Relaxed structures from a DFT study of these cases:
- a Si vacancy with added 2 H near the interface of Si3N4 on Si(001)
- a Si vacancy near the interface of Si3N4 on Si(001)

They can include metastable forms and reference structures, such as a clean host or a free molecule. Learned potentials proposed many of the starting structures, and made any amorphous part.

A periodic cell (H20N72Si162, charge +2), relaxed in HSE06:
254
Lattice="11.5491 0 0 0 11.5491 0 0.5542 0.4135 28.1478" pbc="T T T"
N 6.867 3.528 0.037
Si 6.562 8.944 0.04
N 11.415 5.009 0.106
N 6.552 10.632 0.125
H 0.086 5.987 0.248
N 4.045 3.943 0.465
N 4.155 0.22 0.574
Si 9.711 0.454 0.8
Si 9.932 4.546 0.983
Si 9.722 8.47 0.965
Si 2.491 3.463 1.145
Si 5.644 3.799 1.214
Si 2.549 11.521 1.24
Si 2.817 7.724 1.345
Si 5.64 11.409 1.412
Si 5.21 7.832 1.555
Si 9.965 2.362 2.22
Si 2.126 5.658 2.343
Si 9.774 6.387 2.368
Si 5.885 5.804 2.507
Si 9.631 10.204 2.482
Si 5.988 1.913 2.576
Si 2.164 9.638 2.585
Si 2.268 1.806 2.707
Si 5.711 9.677 2.934
Si 8.033 2.157 3.723
Si 0.182 6.049 3.695
Si 0.198 2.144 3.789
Si 7.874 6.047 3.76
Si 0.093 9.879 3.769
Si 3.965 5.768 3.882
Si 7.822 9.848 3.949
Si 4.145 1.928 4.058
Si 3.837 9.735 4.226
Si 0.174 4.108 5.106
Si 7.924 4.079 5.108
Si 0.158 7.916 5.137
Si 0.157 0.22 5.194
Si 7.889 0.268 5.223
Si 7.843 7.88 5.227
Si 4.04 3.926 5.299
Si 3.943 7.692 5.311
Si 3.998 0.121 5.498
Si 9.817 4.061 6.511
Si 9.79 7.844 6.541
Si 9.8 0.174 6.603
Si 2.053 4.034 6.555
Si 6.015 4.033 6.551
Si 2.011 7.841 6.601
Si 5.926 7.832 6.587
Si 2.002 0.199 6.688
Si 6.009 0.18 6.682
Si 9.802 2.156 7.908
Si 9.792 5.943 7.943
Si 9.796 9.748 7.935
Si 5.966 2.149 7.965
Si 2.019 2.157 7.975
Si 2.037 5.933 7.952
Si 5.954 5.928 7.953
Si 5.963 9.744 7.963
Si 2.052 9.756 7.963
Si 7.893 2.149 9.305
Si 3.995 2.16 9.271
Si 11.671 2.16 9.344
Si 7.858 5.945 9.324
Si 11.694 5.947 9.331
Si 3.994 5.969 9.272
Si 7.876 9.698 9.325
Si 11.698 9.721 9.336
Si 4.007 9.752 9.286
Si 3.98 0.178 10.54
Si 7.929 0.164 10.553
Si 11.684 0.16 10.577
Si 7.867 4.042 10.736
Si 3.951 4.078 10.652
Si 11.688 4.081 10.729
Si 4.001 7.842 10.707
Si 7.857 7.803 10.767
Si 11.726 7.814 10.763
Si 5.936 11.674 11.825
Si 2.063 0.177 11.889
Si 9.796 11.662 11.963
Si 2.079 4.131 12.083
Si 9.784 4.077 12.106
Si 5.829 4.158 12.057
Si 5.891 7.82 12.126
Si 9.793 7.777 12.118
Si 2.125 7.838 12.151
Si 6.246 2.095 12.967
Si 2.08 2.1 13.206
Si 9.845 2.055 13.255
Si 2.078 9.884 13.331
Si 5.986 9.865 13.3
Si 9.804 9.756 13.353
Si 9.799 5.917 13.61
Si 2.142 5.943 13.656
Si 5.853 5.933 13.65
H 3.321 2.103 14.032
Si 7.892 2.002 14.56
Si 11.757 2.023 14.593
Si 4.052 10.153 14.568
Si 7.881 9.732 14.682
Si 11.714 9.793 14.711
Si 7.815 5.848 14.942
Si 11.753 5.935 15.01
Si 4.004 6.028 15.247
H 4.331 1.663 15.594
Si 7.867 11.697 15.943
Si 4.128 8.348 15.984
Si 11.657 11.735 16.021
Si 7.833 3.742 16.087
Si 11.719 3.79 16.096
Si 4.081 0.331 16.235
Si 7.786 7.871 16.158
Si 11.833 8.001 16.246
H 9.608 9.824 17.129
Si 9.704 0.681 17.294
Si 9.787 3.144 17.294
Si 9.748 8.337 17.32
Si 1.99 0.269 17.419
Si 2.341 8.717 17.389
Si 3.975 4.28 17.452
Si 5.932 8.551 17.471
Si 6.083 11.676 17.456
Si 6.193 3.187 17.716
Si 1.747 3.3 17.789
N 6.168 10.115 18.232
N 2.112 10.271 18.258
N 6.344 1.537 18.496
N 1.596 1.645 18.508
N 2.755 7.426 18.508
N 5.628 7.354 18.693
N 9.796 3.988 18.88
N 1.27 4.547 18.947
H 6.396 6.717 18.876
H 11.573 7.202 18.862
H 6.93 10.064 18.918
N 6.69 4.334 18.969
N 4.001 5.036 19.239
Si 4.155 6.857 19.369
N 11.141 9.896 19.439
Si 9.939 11.159 19.421
Si 1.34 7.343 19.512
Si 9.831 8.722 19.632
Si 8.247 4.066 19.714
Si 11.292 4.246 19.785
Si 1.25 10.164 19.793
Si 0.776 1.366 20.084
N 8.764 10.08 20.134
Si 5.403 4.262 20.182
N 10.671 0.873 20.25
Si 6.453 1.677 20.256
Si 2.394 4.886 20.264
H 10.05 1.634 20.502
N 1.649 8.731 20.515
N 7.838 2.631 20.653
N 5.117 2.686 20.697
N 0.516 2.938 20.672
N 1.723 6.339 20.794
N 1.601 11.536 20.816
H 4.039 10.304 20.865
N 9.306 7.766 20.994
H 6.167 8.711 21.006
N 8.402 5.057 21.117
N 4.122 7.115 21.121
N 10.947 5.067 21.287
N 6.013 0.559 21.522
H 6.527 5.789 21.541
Si 2.564 7.724 21.514
N 5.761 5.132 21.596
Si 8.371 9.222 21.622
N 3.117 4.372 21.75
Si 9.605 6.165 21.713
N 6.644 9.226 21.741
N 4.01 10.404 21.88
Si 8.328 3.596 22.029
Si 11.26 3.494 22.069
Si 4.901 1.779 22.172
Si 4.28 5.698 22.2
Si 2.67 11.471 22.238
N 3.186 1.576 22.347
Si 5.72 10.569 22.313
N 9.803 2.771 22.395
H 11.604 8.775 22.524
Si 2.523 3.104 22.819
H 11.032 11.575 22.814
N 11.319 7.954 23.044
N 2.428 8.078 23.099
N 0.848 3.054 23.218
N 8.991 9.541 23.239
N 9.3 6.423 23.436
N 8.015 3.808 23.725
N 5.457 2.022 23.817
Si 9.836 8.085 23.845
N 2.109 10.839 23.8
N 10.905 11.531 23.823
N 8.24 0.942 23.872
Si 9.125 2.407 23.925
N 4.24 5.941 23.894
Si 1.123 7.425 23.932
N 6.075 10.813 24.012
N 1.39 5.783 24.078
H 4.445 7.924 24.245
Si 9.246 11.081 24.197
N 3.116 3.531 24.342
Si 2.68 9.251 24.312
Si 6.605 0.872 24.457
H 0.636 5.27 24.528
Si 8.41 5.326 24.502
Si 2.85 5.195 24.745
N 4.313 8.83 24.68
Si 12.009 2.75 24.845
Si 0.816 11.546 24.778
N 7.056 6.292 24.895
Si 5.507 5.64 25.019
N 10.305 2.523 25.078
Si 4.482 2.787 25.069
N 1.415 8.439 25.311
Si 5.572 9.763 25.299
N 1.318 1.49 25.529
N 10.112 8.406 25.558
N 5.24 4.14 25.782
N 11.969 4.096 25.896
N 8.816 10.834 25.865
N 9.134 4.888 26.026
N 11.912 10.717 26.147
N 6.583 1.001 26.193
N 3.937 1.726 26.312
Si 10.332 3.731 26.262
N 6.99 8.835 26.287
Si 11.676 9.044 26.26
Si 8.829 9.223 26.363
N 2.827 5.331 26.479
Si 6.777 7.07 26.451
N 4.755 10.571 26.525
N 5.197 6.516 26.557
Si 2.322 1.715 26.946
Si 5.045 0.625 27.004
H 4.043 10.032 26.996
Si 8.006 11.933 27.043
Si 4.451 5.058 27.069
Si 1.432 4.571 27.163
H 10.294 3.247 27.643
Si 8.589 5.08 27.692
N 7.791 6.579 27.701
Si 12.002 11.078 27.827
N 9.035 1.326 27.907
N 2.076 3.181 27.938
N 11.605 9.255 28.022
N 2.038 11.888 28.001
H 7.762 2.976 28.131
H 8.384 7.311 28.079
H 2.991 8.322 28.064
N 8.844 8.994 28.067

A periodic cell (H20N72Si162, charge +1, net moment 1 μB), relaxed in HSE06:
254
Lattice="11.5491 0 0 0 11.5491 0 0.5542 0.4135 28.1478" pbc="T T T"
N 6.868 3.53 0.035
Si 6.564 8.945 0.043
N 11.413 5.01 0.101
N 6.551 10.633 0.122
H 0.097 5.982 0.261
N 4.047 3.943 0.463
N 4.157 0.223 0.57
Si 9.711 0.455 0.803
Si 9.932 4.547 0.986
Si 9.723 8.47 0.967
Si 2.493 3.466 1.145
Si 5.646 3.801 1.216
Si 2.552 11.524 1.239
Si 2.821 7.728 1.347
Si 5.642 11.412 1.412
Si 5.214 7.833 1.558
Si 9.966 2.363 2.224
Si 2.131 5.661 2.343
Si 9.777 6.388 2.371
Si 5.888 5.806 2.511
Si 9.634 10.205 2.483
Si 5.99 1.916 2.579
Si 2.169 9.644 2.584
Si 2.271 1.809 2.707
Si 5.715 9.681 2.934
Si 8.034 2.16 3.729
Si 0.189 6.051 3.696
Si 0.201 2.147 3.792
Si 7.877 6.049 3.766
Si 0.101 9.886 3.769
Si 3.968 5.77 3.886
Si 7.826 9.852 3.953
Si 4.146 1.931 4.061
Si 3.841 9.738 4.228
Si 0.179 4.11 5.111
Si 7.927 4.082 5.116
Si 0.169 7.921 5.132
Si 0.161 0.224 5.199
Si 7.892 0.27 5.23
Si 7.849 7.884 5.231
Si 4.044 3.929 5.304
Si 3.947 7.697 5.314
Si 4.002 0.124 5.502
Si 9.823 4.064 6.518
Si 9.807 7.85 6.533
Si 9.805 0.18 6.609
Si 2.058 4.034 6.563
Si 6.018 4.035 6.56
Si 2.018 7.843 6.607
Si 5.929 7.835 6.591
Si 2.007 0.202 6.694
Si 6.011 0.185 6.69
Si 9.801 2.16 7.918
Si 9.804 5.957 7.936
Si 9.802 9.747 7.933
Si 2.029 2.157 7.986
Si 5.971 2.151 7.979
Si 2.047 5.934 7.961
Si 5.964 5.935 7.959
Si 5.969 9.746 7.969
Si 2.06 9.759 7.971
Si 4 2.159 9.29
Si 7.897 2.159 9.32
Si 11.675 2.162 9.348
Si 11.701 5.946 9.336
Si 4.004 5.962 9.284
Si 7.879 5.952 9.317
Si 7.888 9.713 9.324
Si 11.702 9.727 9.34
Si 4.014 9.761 9.296
Si 4.006 0.177 10.567
Si 7.906 0.164 10.56
Si 11.683 0.164 10.588
Si 3.98 4.078 10.677
Si 7.857 4.074 10.729
Si 11.691 4.081 10.739
Si 4.01 7.843 10.71
Si 7.86 7.812 10.758
Si 11.727 7.817 10.767
Si 2.069 0.181 11.892
Si 5.962 0.18 11.856
Si 9.785 11.671 11.959
Si 2.089 4.12 12.084
Si 5.877 4.1 12.062
Si 9.776 4.071 12.099
Si 5.899 7.821 12.13
Si 9.79 7.78 12.119
Si 2.129 7.84 12.152
Si 2.056 2.095 13.226
Si 5.971 2.077 13.187
Si 9.796 2.055 13.27
Si 2.077 9.887 13.334
Si 5.982 9.881 13.277
Si 9.794 9.763 13.351
Si 5.856 5.908 13.618
Si 9.791 5.911 13.605
Si 2.14 5.937 13.651
H 3.268 2.092 14.089
Si 7.838 2 14.526
Si 11.719 2.019 14.58
Si 4.056 10.16 14.564
Si 7.866 9.742 14.68
Si 11.706 9.793 14.708
Si 7.804 5.839 14.94
Si 11.748 5.929 15.004
Si 4.014 6.029 15.225
H 4.301 1.672 15.623
Si 7.86 11.715 15.936
Si 4.125 8.349 15.976
Si 11.65 11.735 16.019
Si 7.832 3.721 16.075
Si 11.712 3.782 16.09
Si 7.779 7.869 16.147
Si 4.07 0.331 16.243
Si 11.827 7.996 16.241
H 9.606 9.821 17.142
Si 9.697 0.676 17.292
Si 9.78 3.139 17.291
Si 9.74 8.331 17.314
Si 1.986 0.262 17.417
Si 3.973 4.276 17.439
Si 2.336 8.712 17.383
Si 5.929 8.549 17.465
Si 6.082 11.672 17.451
Si 6.194 3.186 17.708
Si 1.744 3.295 17.781
N 6.158 10.111 18.235
N 2.103 10.263 18.261
N 6.339 1.535 18.498
N 1.59 1.641 18.51
N 2.751 7.425 18.511
N 5.628 7.35 18.692
H 6.384 6.692 18.843
N 9.793 3.986 18.883
N 1.268 4.542 18.946
H 11.567 7.2 18.867
H 6.929 10.058 18.91
N 6.687 4.333 18.97
N 3.998 5.034 19.24
Si 4.154 6.855 19.363
N 11.135 9.892 19.448
Si 9.935 11.158 19.415
Si 1.337 7.342 19.511
Si 9.825 8.719 19.626
Si 8.245 4.065 19.71
Si 11.29 4.243 19.782
Si 1.245 10.159 19.791
Si 0.771 1.362 20.08
N 8.759 10.077 20.133
Si 6.449 1.676 20.25
Si 5.4 4.261 20.177
N 10.666 0.865 20.261
Si 2.394 4.885 20.257
H 10.045 1.633 20.488
N 1.643 8.728 20.521
N 7.834 2.631 20.655
N 5.114 2.686 20.698
N 0.51 2.934 20.671
N 1.721 6.336 20.792
N 1.597 11.533 20.817
H 4.035 10.294 20.866
N 9.305 7.765 20.996
H 6.169 8.716 20.999
N 8.398 5.056 21.117
N 4.12 7.113 21.12
N 10.946 5.066 21.286
N 6.011 0.559 21.522
H 6.521 5.789 21.535
Si 2.561 7.719 21.512
N 5.758 5.127 21.596
Si 8.37 9.221 21.618
N 3.113 4.372 21.749
Si 9.603 6.162 21.71
N 6.642 9.223 21.742
N 4.009 10.403 21.88
Si 8.323 3.595 22.027
Si 11.258 3.494 22.065
Si 4.899 1.779 22.168
Si 4.278 5.696 22.196
Si 2.666 11.47 22.233
N 3.184 1.574 22.349
Si 5.719 10.569 22.309
N 9.8 2.774 22.398
H 11.603 8.764 22.508
Si 2.521 3.103 22.815
H 11.03 11.578 22.812
N 11.319 7.955 23.046
N 2.429 8.075 23.099
N 0.845 3.054 23.217
N 8.989 9.541 23.239
N 9.3 6.422 23.436
N 8.012 3.807 23.726
N 5.456 2.022 23.816
Si 9.835 8.086 23.842
N 2.108 10.839 23.798
N 10.904 11.531 23.82
N 8.239 0.942 23.872
Si 9.124 2.408 23.924
N 4.24 5.94 23.892
Si 1.123 7.425 23.931
N 6.074 10.813 24.01
N 1.389 5.783 24.08
H 4.446 7.925 24.241
Si 9.246 11.08 24.195
N 3.115 3.53 24.34
Si 2.68 9.25 24.309
Si 6.604 0.872 24.454
H 0.635 5.27 24.53
Si 8.41 5.326 24.5
Si 2.85 5.194 24.743
N 4.313 8.83 24.68
Si 12.008 2.749 24.844
Si 0.816 11.545 24.776
N 7.056 6.292 24.894
Si 5.506 5.639 25.017
N 10.304 2.522 25.078
Si 4.481 2.786 25.066
N 1.415 8.439 25.311
Si 5.573 9.763 25.297
N 1.318 1.489 25.527
N 10.112 8.406 25.556
N 5.239 4.139 25.78
N 11.969 4.094 25.896
N 8.815 10.833 25.863
N 9.134 4.887 26.026
N 11.911 10.718 26.146
N 6.584 1.002 26.191
N 3.938 1.726 26.308
Si 10.331 3.73 26.262
N 6.99 8.835 26.284
Si 11.676 9.045 26.259
Si 6.777 7.07 26.45
Si 8.828 9.223 26.362
N 2.828 5.33 26.477
N 4.755 10.572 26.522
N 5.197 6.516 26.555
Si 2.322 1.715 26.945
Si 5.046 0.625 27.003
H 4.048 10.032 26.998
Si 8.007 11.933 27.041
Si 4.452 5.057 27.068
Si 1.433 4.571 27.163
H 10.293 3.244 27.642
Si 8.591 5.081 27.693
N 7.793 6.58 27.696
Si 12.003 11.08 27.826
N 9.037 1.326 27.904
N 2.079 3.181 27.935
N 11.605 9.256 28.021
N 2.04 11.888 27.998
H 7.764 2.978 28.133
H 8.382 7.313 28.08
H 2.998 8.327 28.064
N 8.845 8.995 28.066

A periodic cell (H20N72Si162), relaxed in HSE06:
254
Lattice="11.5491 0 0 0 11.5491 0 0.5542 0.4135 28.1478" pbc="T T T"
N 6.872 3.532 0.036
Si 6.56 8.946 0.032
N 11.415 5.011 0.109
N 6.554 10.633 0.124
H 0.095 5.986 0.257
N 4.047 3.942 0.466
N 4.158 0.226 0.576
Si 9.712 0.456 0.797
Si 9.93 4.553 0.983
Si 9.719 8.473 0.961
Si 2.493 3.463 1.143
Si 5.646 3.802 1.211
Si 2.552 11.523 1.237
Si 2.826 7.727 1.339
Si 5.645 11.412 1.41
Si 5.217 7.837 1.553
Si 9.967 2.368 2.215
Si 2.133 5.661 2.336
Si 9.778 6.394 2.368
Si 5.889 5.808 2.503
Si 9.635 10.208 2.476
Si 5.993 1.918 2.573
Si 2.173 9.642 2.577
Si 2.272 1.81 2.704
Si 5.717 9.682 2.93
Si 8.037 2.167 3.719
Si 0.194 6.058 3.687
Si 0.203 2.156 3.782
Si 7.878 6.055 3.758
Si 0.105 9.889 3.756
Si 3.97 5.775 3.878
Si 7.828 9.854 3.944
Si 4.15 1.937 4.055
Si 3.843 9.742 4.222
Si 0.184 4.12 5.101
Si 7.931 4.089 5.107
Si 0.178 7.929 5.121
Si 0.168 0.229 5.181
Si 7.895 0.276 5.214
Si 7.852 7.889 5.223
Si 4.049 3.936 5.296
Si 3.953 7.702 5.306
Si 4.008 0.13 5.492
Si 9.829 4.077 6.507
Si 9.815 7.858 6.516
Si 9.812 0.185 6.582
Si 2.063 4.043 6.554
Si 6.024 4.043 6.552
Si 5.932 7.844 6.583
Si 2.025 7.852 6.598
Si 2.011 0.21 6.678
Si 6.018 0.192 6.675
Si 9.812 2.162 7.888
Si 9.814 5.974 7.925
Si 9.81 9.759 7.906
Si 2.036 2.163 7.97
Si 5.981 2.157 7.964
Si 2.054 5.945 7.952
Si 5.969 5.944 7.95
Si 2.067 9.771 7.958
Si 5.975 9.758 7.957
Si 4.008 2.164 9.271
Si 7.918 2.161 9.291
Si 11.678 2.164 9.324
Si 4.009 5.973 9.277
Si 7.889 5.975 9.303
Si 11.71 5.962 9.329
Si 7.904 9.729 9.299
Si 11.703 9.74 9.315
Si 4.02 9.781 9.285
Si 7.924 0.17 10.539
Si 4.018 0.195 10.566
Si 11.689 0.169 10.568
Si 3.998 4.078 10.657
Si 7.896 4.084 10.682
Si 11.697 4.08 10.709
Si 7.869 7.843 10.743
Si 4.015 7.864 10.693
Si 11.73 7.845 10.751
Si 5.992 0.195 11.836
Si 2.068 0.191 11.88
Si 9.799 11.675 11.946
Si 2.091 4.111 12.047
Si 5.931 4.109 11.995
Si 9.795 4.079 12.083
Si 9.795 7.79 12.109
Si 2.133 7.881 12.132
Si 5.905 7.875 12.111
Si 1.996 2.097 13.218
Si 6.032 2.103 13.168
Si 9.804 2.061 13.253
Si 9.792 9.77 13.344
Si 2.095 9.921 13.35
Si 5.952 9.929 13.301
Si 5.902 5.926 13.52
Si 2.119 5.948 13.561
Si 9.802 5.917 13.596
H 4.899 2.03 14.118
H 3.133 2.058 14.166
Si 7.886 2.013 14.527
Si 11.69 2.022 14.589
Si 4.042 10.312 14.629
Si 7.861 9.755 14.674
Si 11.705 9.789 14.701
Si 7.806 5.844 14.921
Si 4.026 5.921 15.003
Si 11.767 5.921 14.988
Si 4.109 8.338 15.925
Si 7.845 11.723 15.938
Si 11.643 11.723 16.015
Si 7.856 3.73 16.083
Si 11.741 3.78 16.108
Si 7.768 7.876 16.135
Si 11.839 7.985 16.233
Si 4.007 0.69 16.283
Si 3.999 3.261 16.715
H 9.618 9.807 17.13
Si 9.693 0.68 17.294
Si 9.801 3.155 17.289
Si 9.741 8.315 17.3
Si 5.89 8.53 17.442
Si 2.355 8.68 17.389
Si 6.035 11.71 17.437
Si 1.968 11.792 17.44
Si 6.224 3.123 17.709
Si 1.777 3.215 17.796
N 6.063 10.12 18.173
N 2.101 10.237 18.258
N 6.411 1.495 18.533
N 1.511 1.584 18.536
N 2.768 7.418 18.525
H 6.356 6.64 18.737
N 5.635 7.353 18.693
N 9.807 3.984 18.886
H 11.591 7.176 18.876
H 6.784 10.075 18.901
N 6.669 4.301 18.961
N 1.339 4.477 18.963
N 4.025 5.075 19.428
Si 4.173 6.81 19.387
N 11.128 9.885 19.446
Si 9.918 11.145 19.421
Si 1.361 7.32 19.524
Si 9.822 8.706 19.614
Si 8.24 4.056 19.703
Si 11.329 4.223 19.779
Si 1.243 10.137 19.796
Si 0.723 1.328 20.108
N 8.74 10.054 20.113
Si 5.375 4.274 20.188
N 10.622 0.824 20.324
Si 6.462 1.673 20.273
Si 2.482 4.878 20.26
N 1.639 8.714 20.537
H 10.005 1.595 20.555
N 7.843 2.631 20.671
N 5.121 2.677 20.708
N 0.475 2.898 20.686
N 1.754 6.319 20.802
N 1.581 11.51 20.833
H 4.014 10.241 20.892
N 9.309 7.759 20.993
N 8.404 5.058 21.105
H 6.126 8.642 21.084
N 4.161 7.156 21.167
N 10.96 5.063 21.28
N 6.014 0.555 21.545
Si 2.584 7.708 21.52
H 6.531 5.764 21.59
Si 8.359 9.21 21.602
N 5.786 5.084 21.658
Si 9.611 6.154 21.696
N 3.099 4.362 21.809
N 6.634 9.217 21.752
N 4.002 10.399 21.899
Si 8.309 3.61 22.031
Si 11.252 3.494 22.069
Si 4.89 1.781 22.17
Si 4.293 5.69 22.201
Si 2.658 11.465 22.239
Si 5.713 10.566 22.314
N 3.175 1.567 22.369
N 9.789 2.796 22.417
H 11.604 8.735 22.473
Si 2.512 3.1 22.839
H 11.023 11.58 22.812
N 11.315 7.953 23.046
N 2.418 8.074 23.107
N 0.831 3.046 23.231
N 8.982 9.544 23.229
N 9.292 6.422 23.428
N 7.997 3.814 23.737
N 5.445 2.023 23.826
Si 9.827 8.088 23.828
N 2.101 10.837 23.811
N 10.896 11.534 23.821
N 8.23 0.947 23.877
Si 9.11 2.418 23.931
N 4.232 5.939 23.909
Si 1.115 7.422 23.932
N 6.066 10.812 24.02
N 1.375 5.783 24.1
Si 9.237 11.082 24.186
H 4.433 7.921 24.256
Si 2.669 9.246 24.31
N 3.092 3.52 24.376
Si 6.594 0.874 24.453
H 0.62 5.269 24.543
Si 8.403 5.333 24.496
Si 2.843 5.194 24.746
N 4.301 8.826 24.696
Si 0.806 11.543 24.776
Si 11.994 2.745 24.852
N 7.05 6.296 24.901
Si 5.5 5.636 25.019
N 10.288 2.518 25.093
Si 4.473 2.787 25.075
N 1.405 8.435 25.317
Si 5.561 9.763 25.3
N 1.303 1.484 25.539
N 10.103 8.404 25.55
N 5.238 4.137 25.791
N 11.958 4.087 25.91
N 8.81 10.833 25.859
N 9.133 4.9 26.026
N 11.898 10.716 26.147
N 6.58 1.002 26.195
N 3.933 1.722 26.318
Si 10.32 3.733 26.266
N 6.985 8.835 26.289
Si 11.666 9.042 26.254
Si 8.823 9.223 26.354
N 2.822 5.334 26.488
Si 6.771 7.069 26.453
N 4.758 10.569 26.538
N 5.195 6.514 26.566
Si 2.317 1.713 26.944
Si 5.044 0.625 27.006
H 4.033 10.037 26.996
Si 8.004 11.933 27.036
Si 4.446 5.058 27.07
Si 1.43 4.57 27.166
H 10.267 3.257 27.649
Si 8.59 5.088 27.69
N 7.787 6.583 27.705
Si 12 11.076 27.824
N 9.034 1.323 27.905
N 2.075 3.179 27.941
N 11.603 9.252 28.02
N 2.038 11.884 28.001
H 7.765 2.98 28.127
H 8.382 7.317 28.077
H 3.002 8.327 28.058
N 8.843 8.996 28.061
